Relaxed surfaces of AgGaO2 (Pna21)

Miller indices refer to the conventional cell with roughly a = 5.6 Å, b = 7.1 Å, c = 5.5 Å. A slab's termination, or an adsorbate's site, needn't be the most stable one. Unless it was free, the lattice is the bulk crystal's, which may come from another functional.

A (011) slab (12 Ag, 12 Ga and 24 O atoms), relaxed in r2SCAN with the first 16 atoms held:
48
Lattice="5.5312 0 0 0 9.0317 0 0 0 26.5532" pbc="T T F"
Ag 2.501 1.889 11.564
Ag 0.265 6.405 11.564
O 2.984 4.093 12.097
O 5.313 8.609 12.097
Ag 5.266 3.261 12.618
Ag 3.03 7.776 12.618
O 2.117 0.672 13.591
O 0.649 5.188 13.591
Ga 0.345 0.172 13.74
Ga 2.42 4.688 13.74
O 4.882 1.615 14.316
O 3.414 6.131 14.316
Ga 3.111 1.599 14.837
Ga 5.186 6.115 14.837
O 2.547 3.34 14.989
O 0.218 7.856 14.989
O 5.268 3.041 7.647
O 3.029 7.556 7.647
Ag 0.504 1.087 7.71
Ag 2.262 5.602 7.71
Ag 3.233 2.185 8.253
Ag 5.063 6.7 8.253
O 2.081 4.029 9.222
O 0.685 8.544 9.222
Ga 0.279 3.534 9.318
Ga 2.486 8.05 9.318
O 3.436 0.485 9.931
O 4.861 5.001 9.931
Ga 5.201 0.454 10.491
Ga 3.096 4.97 10.491
O 0.223 2.203 10.626
O 2.543 6.719 10.626
Ag 0.257 3.106 15.874
Ag 2.508 7.621 15.874
O 2.928 0.763 16.468
O 5.369 5.279 16.468
Ag 3.006 4.436 16.966
Ag 5.291 8.952 16.966
O 0.599 1.812 17.945
O 2.167 6.328 17.945
Ga 2.385 1.361 18.163
Ga 0.381 5.876 18.163
O 3.343 2.832 18.636
O 4.953 7.348 18.636
Ga 5.099 3.028 18.776
Ga 3.198 7.544 18.776
O 2.52 0.014 19.353
O 0.245 4.53 19.353

A (113) slab (28 Ag, 28 Ga and 56 O atoms), relaxed in r2SCAN with the first 43 atoms held:
112
Lattice="9.048 0 0 1.0957 14.2389 0 0 0 26.0887" pbc="T T F"
O 8.499 5.251 10.877
O 7.312 12.094 10.993
Ag 3.133 13.069 11.022
O 0.875 10.535 11.085
Ga 6.708 5.531 11.218
O 5.867 3.903 11.442
Ga 9.102 12.14 11.432
O 2.506 2.373 11.522
Ag 3.63 4.588 11.592
O 7.952 1.716 11.798
Ga 5.988 11.136 11.853
Ag 0.57 3.544 12.03
O 6.563 9.405 12.12
Ag 2.811 10.075 12.276
Ga 6.442 2.498 12.489
O 1.096 7.155 12.502
O 5.117 1.214 12.569
O 3.931 8.057 12.685
Ag 8.799 9.032 12.714
O 6.542 6.498 12.778
Ga 3.327 1.494 12.91
Ga 5.721 8.103 13.124
O 3.581 14.105 13.134
O 9.268 12.575 13.215
Ag 0.249 0.551 13.285
Ga 2.606 7.099 13.545
O 5.667 11.918 13.49
Ag 7.333 13.746 13.722
O 3.181 5.368 13.812
Ag 8.478 6.038 13.969
O 6.763 3.118 14.194
Ga 4.156 12.7 14.181
O 2.832 11.416 14.261
O 0.549 4.02 14.377
Ag 5.418 4.995 14.406
O 3.161 2.461 14.47
Ga 1.041 11.696 14.602
Ga 2.34 4.066 14.816
O 9.248 10.068 14.826
O 5.887 8.538 14.907
Ag 7.011 10.752 14.977
Ga 8.273 3.062 15.237
O 2.285 7.881 15.182
Ag 5.424 1.325 7.48
O 0.689 5.226 7.501
O 3.869 5.777 7.583
Ag 4.645 7.734 7.712
O 5.219 9.743 7.993
Ag 7.231 10.13 7.979
O 9.266 10.326 8.041
O 6.043 12.929 8.05
O 6.066 3.339 8.143
Ag 8.079 4.031 8.075
Ag 8.231 6.796 8.061
O 3.13 12.048 8.327
Ga 2.242 5.217 8.36
Ga 4.349 13.318 8.549
Ga 4.928 4.647 8.599
Ag 9.785 12.299 8.57
O 3.186 3.637 8.92
O 3.257 0.766 9.072
Ga 3.951 10.51 9.06
O 6.826 0.432 9.271
O 0.494 2.01 9.257
Ga 7.312 12.967 9.311
O 2.741 9.207 9.42
Ga 0.944 9.499 9.529
Ga 2.246 2.209 9.673
O 5.73 5.984 9.708
O 8.992 8 9.906
Ag 6.619 8.297 9.924
Ag 5.15 1.951 10.129
O 2.236 5.946 10.074
Ga 8.356 1.001 10.159
Ag 3.971 7.449 10.424
O 10.028 13.457 10.465
O 4.613 11.344 10.63
Ga 0.704 6.562 10.816
Ag 3.918 9.633 15.287
O 8.839 1.335 15.451
Ag 5.279 2.278 15.606
Ga 0.749 8.646 15.889
O 4.456 13.124 15.925
O 7.334 14.235 15.912
Ag 1.993 1.052 16.095
O 8.431 7.432 16.102
O 9.921 12.669 16.15
Ga 7.977 0.036 16.49
Ga 6.645 7.907 16.465
O 2.766 4.238 16.634
O 5.849 6.254 16.682
O 7.901 3.995 16.792
Ag 0.621 5.57 16.914
Ga 5.854 13.803 16.915
Ag 3.333 6.274 17.08
O 4.076 1.281 17.249
Ga 6.263 4.62 17.213
O 6.671 9.519 17.415
O 1.126 9.526 17.489
Ag 8.514 11.264 17.473
O 4.017 8.166 17.675
Ag 2.684 13.009 17.671
Ga 5.499 10.82 17.813
Ga 3.483 2.968 17.949
Ga 2.854 9.451 17.875
O 6.406 12.369 17.945
O 8.103 0.38 18.276
O 5.232 3.627 18.291
O 3.763 10.989 18.259
Ag 6.626 1.903 18.464
Ag 0.776 1.464 18.656
O 2.261 2.698 19.188

A (221) slab (24 Ag, 24 Ga and 48 O atoms), relaxed in r2SCAN with the first 39 atoms held:
96
Lattice="9.048 0 0 3.3813 11.847 0 0 0 27.969" pbc="T T F"
O 3.161 5.821 11.716
O 2.506 8.77 11.749
Ga 8.273 6.79 11.823
Ag 2.037 0.817 11.895
Ag 9.297 3.638 12.25
Ga 6.442 9.548 12.336
O 7.952 8.506 12.411
O 6.216 0.114 12.571
O 2.485 3.051 12.634
Ga 8.007 0.46 12.845
Ag 5.096 6.35 12.878
O 6.763 11.199 13.087
O 8.848 5.769 13.247
Ag 6.237 3.22 13.301
O 5.117 8.706 13.31
Ga 3.327 9.145 13.348
O 3.161 10.936 13.749
O 8.173 2.037 13.783
Ga 4.892 0.058 13.857
Ag 2.037 5.932 13.929
Ag 9.297 8.753 14.284
O 4.571 1.774 14.445
Ga 3.061 2.815 14.37
O 6.216 5.229 14.605
O 2.485 8.166 14.668
Ga 8.007 5.575 14.879
Ag 5.096 11.465 14.911
O 3.382 4.467 15.121
O 1.736 1.974 15.343
Ag 6.237 8.335 15.335
O 8.848 10.884 15.281
Ga 8.994 2.413 15.381
O 8.828 4.204 15.783
O 8.173 7.152 15.817
Ga 4.892 5.173 15.891
Ag 11.085 11.047 15.963
Ag 5.915 2.02 16.318
Ga 3.061 7.93 16.404
O 4.571 6.889 16.479
O 10.678 10.641 7.096
Ag 3.794 10.933 7.474
O 5.761 10.073 7.752
Ag 11.055 8.802 8.118
Ga 9.693 11.334 8.385
O 0.517 1.537 8.497
Ag 4.681 8.412 8.538
O 6.586 1.081 9.13
O 3.009 7.195 9.059
Ga 2.115 1.889 9.171
O 8.466 10.301 9.201
Ga 6.657 10.66 9.199
O 3.397 0.688 9.308
Ag 9.78 4.954 9.592
Ga 8.198 1.646 9.705
O 2.48 3.55 9.727
O 7.997 3.426 10.213
Ag 3.467 10.346 10.221
O 9.596 6.902 10.575
O 5.781 10.071 10.712
Ga 6.576 4.348 10.775
Ga 2.372 7.186 10.755
Ag 4.946 1.033 10.917
Ag 9.637 9.793 11.036
O 6.737 6.076 11.092
O 8.838 0.697 11.198
O 5.075 3.483 11.219
Ga 3.311 4.051 11.292
O 6.225 10.458 16.639
O 8.186 1.408 16.722
Ag 1.671 4.908 16.946
Ga 8.041 10.67 16.925
Ag 2.949 1.341 17.078
O 3.43 9.603 17.064
O 5.612 4.205 17.269
O 10.774 7.172 17.393
Ga 8.965 7.475 17.475
O 4.825 0.449 17.858
O 8.73 9.288 17.889
Ga 4.942 10.108 17.945
Ag 6.059 7.065 18.218
Ga 8.619 1.075 18.482
O 4.489 11.846 18.613
Ga 4.794 3.63 18.724
Ag 10.768 9.939 18.67
O 8.095 6.59 18.801
O 3.01 3.946 18.864
Ag 8.565 4.599 18.863
O 9.312 2.64 19.225
O 5.485 9.009 19.254
O 7.357 0.209 19.438
Ga 2.039 2.543 19.4
Ga 5.637 0.782 19.57
Ag 2.711 0.21 19.923
O 5.609 2.582 19.851
Ag 7.36 9.731 19.933
O 7.922 11.737 20.744

A (122) slab (24 Ag, 24 Ga and 48 O atoms), relaxed in r2SCAN with the first 37 atoms held:
96
Lattice="9.0317 0 0 -3.3546 11.892 0 0 0 26.9317" pbc="T T F"
Ga 1.334 1.96 11.259
Ga 2.76 4.935 11.264
Ag 4.212 7.833 11.294
Ag 5.583 10.792 11.26
O 4.501 4.466 11.613
O 6.416 7.579 11.967
O 2.776 1.246 12.159
Ga 7.276 1.72 12.532
O -0.015 2.3 12.467
Ag -0.304 4.768 12.503
Ag 1.067 7.727 12.469
O -1.522 10.3 12.5
Ga 2.495 10.637 12.527
O 3.937 11.773 12.698
O 1.9 5.413 12.821
O 2.994 8.934 13.038
Ag 4.212 2.688 13.324
Ag 5.583 5.647 13.289
Ga -2.021 8.706 13.288
Ga -0.594 11.681 13.294
O 1.146 11.213 13.642
O 6.416 2.434 13.997
O -0.579 7.993 14.189
Ag 1.067 2.582 14.499
O 7.51 5.154 14.529
O 5.662 9.047 14.497
Ag 5.373 11.514 14.533
Ga 2.495 5.491 14.557
Ga 3.922 8.466 14.562
O 3.937 6.627 14.728
O 1.9 0.268 14.851
O 2.994 3.789 15.068
Ag 5.583 0.502 15.319
Ga 7.011 3.561 15.318
Ga -0.594 6.536 15.324
Ag 0.857 9.434 15.353
O 1.146 6.068 15.672
O 2.364 1.742 7.578
Ag -0.032 9.63 7.896
O 0.671 5.76 7.986
O -1.968 10.565 8.02
Ag 4.194 2.668 8.137
Ag 1.557 3.799 8.066
Ag -1.221 4.804 8.242
O 1.795 8.678 8.358
Ga 1.678 0.435 8.52
O 2.159 11.848 8.638
O 5.791 3.96 8.686
Ag 4.469 5.771 8.776
Ga 6.002 9.323 8.885
O 6.358 7.584 9.007
Ga 1.278 7.025 9.129
Ga 2.565 10.157 9.206
Ag 7.411 0.925 9.313
O 4.404 9.884 9.428
O 0.634 0.799 9.957
O 2.771 6.423 10.101
Ag 4.215 0.724 10.306
O -0.019 7.537 10.386
O 1.903 3.51 10.493
Ga 5.913 3.879 10.549
Ga -1.736 6.889 10.484
Ag -0.408 9.848 10.604
O 7.281 5.093 10.791
O 1.817 10.237 10.895
O 6.276 2.151 11.047
Ag 5.6 6.625 16.137
O 3.036 9.107 16.055
O -0.617 2.793 16.151
Ga 3.828 3.19 16.55
O 5.587 3.979 16.501
Ag -2.362 9.407 16.525
O 4.217 11.813 16.521
Ga 2.361 0.345 16.653
O 3.896 1.379 16.66
O -1.41 6.982 16.926
O -0.495 10.508 17.155
Ga 8.434 1.375 17.336
Ag 2.675 6.934 17.377
Ga 3.677 10.277 17.373
O 1.125 1.044 17.717
Ga 0.829 9.791 18.131
Ag 5.432 1.303 18.296
O 3.673 3.823 18.289
Ga 5.365 4.611 18.318
O 5.008 9.414 18.261
O 2.258 10.783 18.427
O 0.933 8.062 18.479
O 4.813 6.348 18.568
Ga -0.581 7.043 18.626
Ag 1.76 4.623 18.733
O 7.414 1.828 18.837
Ga 5.671 7.913 18.91
Ag 7.753 3.789 19.001
O -0.115 5.402 19.234
O -1.792 7.895 19.678

A (210) slab (16 Ag, 16 Ga and 32 O atoms), relaxed in r2SCAN with the first 24 atoms held:
64
Lattice="5.5044 0 0 0 15.3521 0 0 0 25.6035" pbc="T T F"
O 5.11 2.874 10.743
O 1.841 4.868 10.903
Ga 0.029 4.627 11.132
Ag 2.761 2.761 11.199
Ga 2.781 8.714 11.778
O 4.593 9.047 11.785
O 1.841 10.291 11.773
Ga 0.029 10.624 11.781
Ag 0.009 1.225 12.36
Ga 2.781 14.711 12.426
O 4.593 14.47 12.656
O 2.358 1.112 12.815
O 5.11 4.98 12.895
Ag 0.009 7.288 12.983
Ag 2.761 5.371 13.156
O 2.358 7.678 13.244
O 5.11 11.547 13.323
O 1.841 13.54 13.483
Ga 0.029 13.299 13.712
Ag 2.761 11.433 13.779
Ga 2.781 2.034 14.358
O 4.593 2.367 14.365
O 1.841 3.611 14.353
Ga 0.029 3.944 14.36
O 4.66 12.284 7.428
Ag 0.259 14.201 7.634
O 2.496 14.366 7.659
Ga 2.962 12.64 7.795
O 5.159 9.365 8.086
O 1.87 11.328 8.251
Ga 0.051 11.047 8.508
Ag 2.992 9.314 8.564
O 4.68 0.402 8.971
Ga 2.879 0.071 9.128
O 1.965 1.649 9.146
Ag 5.456 7.854 9.578
Ga 0.27 1.624 9.653
O 4.632 5.729 9.983
O 2.302 7.779 10.235
Ga 2.942 6.127 10.334
O 5.142 11.628 10.256
Ag 0.117 13.883 10.569
O 2.463 14.38 10.608
Ag 2.82 12.038 10.664
Ga 2.773 8.058 15.044
Ag 0.061 9.833 15.018
O 4.584 7.764 15.181
O 2.407 9.833 15.437
Ag 0.15 0.643 15.547
O 5.048 13.632 15.467
O 2.34 1.075 15.817
O 5.106 4.852 15.874
O 1.787 6.866 15.998
Ag 2.609 14.366 16.046
Ag 2.895 4.924 16.097
Ga 5.496 6.583 16.313
Ga 0.2 12.344 16.535
O 1.962 12.376 16.805
Ga 2.857 10.768 17.018
O 4.683 11.004 17.032
O 5.166 6.893 18.088
Ag 3.734 8.315 18.409
Ag 0.976 8.468 18.377
O 2.424 9.909 18.559

A (120) slab (16 Ag, 16 Ga and 32 O atoms), relaxed in r2SCAN:
64
Lattice="5.5044 0 0 0 13.1776 0 0 0 25.2067" pbc="T T F"
O 2.173 1.841 7.144
O 2.023 10.963 7.098
Ag 2.48 13.006 7.197
Ag 0.022 1.128 7.565
O 2.003 7.589 7.835
Ag 0.179 4.279 7.877
O 2.379 4.595 7.961
Ga 0.497 10.998 7.978
Ga 0.276 7.791 8.077
O 5.078 9.427 8.185
O 4.705 6.415 8.415
Ga 2.66 2.86 8.543
Ga 2.877 6.191 8.627
O 5.011 12.282 8.745
Ag 2.839 9.773 8.814
O 4.458 2.738 8.967
O 1.719 2.558 10.135
O 2.474 6.224 10.444
Ga 5.422 2.478 10.513
Ag 0.173 5.705 10.569
Ga 5.404 12.425 10.557
Ag 0.051 9.196 10.722
O 1.693 12.067 10.715
O 2.367 9.174 10.998
O 4.979 0.872 11.286
O 4.477 11.138 11.506
Ag 2.603 0.972 11.599
Ag 2.643 4.183 11.646
O 4.997 3.823 11.715
Ga 2.86 7.529 11.673
Ga 2.661 10.885 11.691
O 4.681 7.474 11.975
O 1.929 7.208 13.232
Ga 5.413 3.797 13.516
Ga 0.108 7.153 13.534
O 2.245 10.86 13.492
Ag 5.356 0.532 13.608
Ag 5.396 10.499 13.561
O 1.725 3.544 13.7
O 2.227 0.633 13.921
O 5.119 5.508 14.209
O 4.445 2.615 14.492
Ag 2.803 5.486 14.485
Ga 2.652 2.258 14.65
Ag 2.925 8.977 14.637
Ga 2.67 12.204 14.694
O 5.226 8.458 14.762
O 4.472 12.124 15.071
O 1.705 11.945 16.24
Ag 0.086 4.91 16.393
O 2.259 2.4 16.462
Ga 0.125 8.492 16.58
Ga 5.412 11.822 16.664
O 1.953 8.267 16.792
O 2.326 5.255 17.022
Ga 3.028 6.891 17.129
Ga 3.249 3.684 17.229
O 5.131 10.088 17.246
Ag 2.931 10.403 17.33
O 4.755 7.093 17.372
Ag 2.774 0.377 17.642
Ag 5.232 1.676 18.009
O 4.776 3.719 18.109
O 4.925 12.841 18.063

A (010) slab (8 Ag, 8 Ga and 16 O atoms), relaxed in r2SCAN:
32
Lattice="5.5044 0 0 0 5.5312 0 0 0 27.5558" pbc="T T F"
O 4.48 2.557 6.972
Ag 0.428 1.136 7.342
O 2.335 0.395 7.835
Ga 3.078 2.05 7.878
O 2.347 3.166 9.122
Ag 5.473 3.183 9.165
Ga 2.744 4.954 9.357
O 4.532 5.291 9.567
O 1.775 0.04 10.79
Ga 5.47 0.3 11.041
O 5.127 2.094 11.33
Ag 2.76 2.248 11.311
O 4.993 4.851 12.537
Ga 5.459 3.092 12.848
Ag 2.659 5.286 12.933
O 1.758 3.016 13.239
O 4.51 2.515 14.317
Ag 5.411 0.245 14.623
Ga 2.707 2.439 14.708
O 2.241 0.68 15.019
Ag 0.008 3.283 16.245
O 2.375 3.437 16.225
Ga 2.718 5.231 16.515
O 4.527 5.491 16.766
O 1.779 0.24 17.989
Ga 5.496 0.577 18.198
Ag 2.72 2.348 18.391
O 5.1 2.366 18.434
Ga 0.326 3.481 19.678
O 5.087 5.136 19.721
Ag 3.18 4.395 20.213
O 1.728 2.974 20.583

A (123) slab (28 Ag, 28 Ga and 56 O atoms), relaxed in r2SCAN with the first 45 atoms held:
112
Lattice="10.5908 0 0 -0.9361 13.1443 0 0 0 25.0996" pbc="T T F"
O 8.365 6.323 10.943
Ag 5.06 0.642 11.056
Ag 4.785 3.892 11.083
O 2.841 6.674 11.067
Ga 4.62 7.129 11.065
Ga 4.393 10.421 11.061
Ag 10.079 1.068 11.206
O 8.177 2.666 11.216
Ag 9.804 4.318 11.233
O 2.653 3.018 11.34
Ga 9.555 7.684 11.261
O 8.616 9.275 11.268
Ga 9.327 10.976 11.256
O 7.976 12.205 11.531
O 2.643 10.318 11.635
O 2.939 0.104 11.898
O 5.476 10.772 12.509
Ga 2.44 1.726 12.627
Ag 2.171 5.091 12.622
Ag 1.896 8.341 12.649
O -0.047 11.124 12.633
Ga 1.731 11.578 12.631
O 6.664 0.58 12.834
Ga 7.375 2.281 12.822
Ag 7.19 5.517 12.772
O 5.288 7.116 12.782
Ag 6.915 8.767 12.799
Ga 6.666 12.134 12.827
O -0.236 7.467 12.906
O 6.024 3.51 13.097
O 0.691 1.624 13.201
O 0.051 4.554 13.464
O 3.524 2.077 14.075
O 8.591 2.429 14.199
Ga 10.37 2.883 14.197
Ga 10.142 6.175 14.193
Ag 9.873 9.54 14.188
Ag 9.598 12.79 14.215
Ag 4.301 9.966 14.338
O 2.399 11.565 14.348
Ag 4.963 0.072 14.365
Ga 4.714 3.439 14.393
O 3.775 5.029 14.4
Ga 4.486 6.731 14.389
O 7.466 11.916 14.472
O 3.475 10.603 7
O -0.914 12.878 7.277
Ag 2.931 8.773 7.598
O 8.275 9.951 7.703
O 3.8 0.306 8
O 2.357 6.872 7.974
Ga 9.209 11.353 8.091
Ag 4.177 5.655 8.246
O 7.32 7.23 8.176
Ag 9.361 7.888 8.237
Ga 10.135 1.11 8.28
Ga 3.563 11.785 8.256
O 3.242 3.338 8.42
Ag 9.744 5.047 8.403
Ga 4.308 1.93 8.518
O 8.396 1.261 8.619
O 7.703 4.311 8.739
Ag 6.667 9.331 9.013
O 0.731 1.929 9.336
Ag 6.821 12.186 9.349
O 5.798 2.103 9.47
Ga 7.547 2.668 9.479
Ga 7.239 5.994 9.46
Ga 1.679 6.636 9.634
Ag 1.478 9.896 9.575
Ga 1.894 3.334 9.677
O 0.963 4.899 9.675
O -0.398 11.383 9.669
Ag 1.239 12.987 9.655
O 4.558 11.78 9.79
O 0.299 7.834 9.952
O 5.509 5.809 10.113
O 4.934 8.821 10.331
O 3.139 7.994 14.563
O 8.376 6.079 14.705
O 7.657 9.02 14.978
O 0.669 6.555 15.585
Ag 7.631 0.867 15.703
Ag 1.869 4.572 15.685
O 5.694 6.837 15.742
O 5.807 2.907 15.793
Ag 7.718 4.156 15.84
Ga 7.44 7.321 15.76
Ga 7.312 10.608 15.8
O 0.376 2.819 15.944
Ga 1.96 7.788 16.018
Ga 1.647 11.198 16.023
O 1.06 9.465 16.082
O 0.432 12.626 16.225
Ag 2.444 1.605 16.32
O 5.61 10.689 16.551
Ag 4.643 8.657 17.042
Ag 9.838 8.668 17.02
O 8.601 10.964 17.043
Ga 9.376 12.543 16.953
Ga 4.522 12.015 17.074
Ga 5.011 2.108 17.205
O 2.847 11.598 17.32
O 5.967 0.569 17.374
O 9.426 0.852 17.442
Ga 9.823 2.612 17.353
O 3.013 7.233 17.395
O 8.149 7.456 17.433
Ag 3.567 5.189 17.651
O 3.622 2.975 17.834
Ag 8.805 5.578 17.92
O 9.307 3.731 18.558
